Relaxed structures: Fd-3m C(111) on F-43m GaN(111)A

7 cells of C(111) on 4 of GaN(111)A, with [3-1-2] along [10-1]; the film is strained by −4.5% and −4.5% in the plane and +0.2% along its normal. The learned potential PET-MAD placed the film on the substrate, for up to three pairs of terminations. DFT then relaxed up to 6 Å on each side of the interface, with the rest of the substrate held and the rest of the film rigid, and the same atoms of each slab alone.

The strained slab of Fd-3m C(111) alone (C98H7), relaxed in r2SCAN+rVV10:
105
Lattice="6.359 0 0 -3.1795 5.5071 0 0 0 28" pbc="T T F"
C 4.131 1.018 6.846
C 2.704 1.328 6.83
C 1.783 0.254 6.905
C 5.051 2.097 6.921
C -1.786 3.391 6.939
C -0.916 4.465 6.939
C 2.314 2.583 7.186
C 1.346 5.263 7.174
C 3.282 3.606 7.618
C 0.381 4.243 7.605
C 0.568 0.503 7.754
C -0.085 1.856 7.765
C 1.022 2.871 7.777
C 2.642 4.995 7.784
C 3.796 3.511 9.232
C 1.095 0.405 9.267
C -0.635 1.955 9.294
C 1.523 2.783 9.328
C -0.176 4.335 9.252
C 2.119 5.104 9.333
C 3.405 1.175 9.38
C 2.034 1.447 9.747
C 4.315 2.22 9.709
C -1.595 4.583 9.681
C 2.487 3.788 9.847
C 0.703 5.385 9.769
C -0.218 0.659 9.881
C 0.202 3.031 9.867
C -0.231 0.657 11.363
C 2.041 1.443 11.363
C 4.312 2.23 11.363
C 0.224 3.017 11.363
C 2.495 3.804 11.363
C -1.593 4.59 11.363
C 0.678 5.377 11.363
C 2.495 0.132 11.882
C 4.766 0.919 11.882
C 0.678 1.706 11.882
C 2.949 2.492 11.882
C -1.139 3.279 11.882
C 1.132 4.066 11.882
C 3.403 4.852 11.882
C 2.495 0.132 13.421
C 4.766 0.919 13.421
C 0.678 1.706 13.421
C 2.949 2.492 13.421
C -1.139 3.279 13.421
C 1.132 4.066 13.421
C 3.403 4.852 13.421
C 1.132 0.394 13.941
C 3.403 1.181 13.941
C -0.685 1.968 13.941
C 1.586 2.755 13.941
C 3.857 3.541 13.941
C -0.231 4.328 13.941
C 2.041 5.115 13.941
C 1.132 0.394 15.479
C 3.403 1.181 15.479
C -0.685 1.968 15.479
C 1.586 2.755 15.479
C 3.857 3.541 15.479
C -0.23 4.328 15.479
C 2.041 5.115 15.479
C -0.231 0.657 15.999
C 2.041 1.443 15.999
C 4.312 2.23 15.999
C 0.224 3.017 15.999
C 2.495 3.804 15.999
C -1.593 4.59 15.999
C 0.678 5.377 15.999
C -0.23 0.657 17.537
C 2.041 1.443 17.537
C 4.312 2.23 17.537
C 0.224 3.017 17.537
C 2.495 3.804 17.537
C -1.593 4.59 17.537
C 0.678 5.377 17.537
C 2.495 0.132 18.057
C 4.766 0.919 18.057
C 0.678 1.706 18.057
C 2.949 2.492 18.057
C -1.139 3.279 18.057
C 1.132 4.066 18.057
C 3.404 4.853 18.057
C 2.495 0.132 19.601
C 4.766 0.919 19.601
C 0.678 1.706 19.601
C 2.949 2.493 19.601
C -1.139 3.279 19.601
C 1.132 4.066 19.601
C 3.403 4.853 19.601
C 1.132 0.395 20.095
C 3.403 1.181 20.095
C -0.685 1.968 20.095
C 1.586 2.755 20.095
C 3.857 3.541 20.095
C -0.231 4.328 20.095
C 2.041 5.115 20.095
H 1.132 0.396 21.196
H 3.403 1.183 21.196
H -0.685 1.97 21.196
H 1.586 2.756 21.196
H 3.857 3.543 21.196
H -0.231 4.33 21.196
H 2.04 5.116 21.196
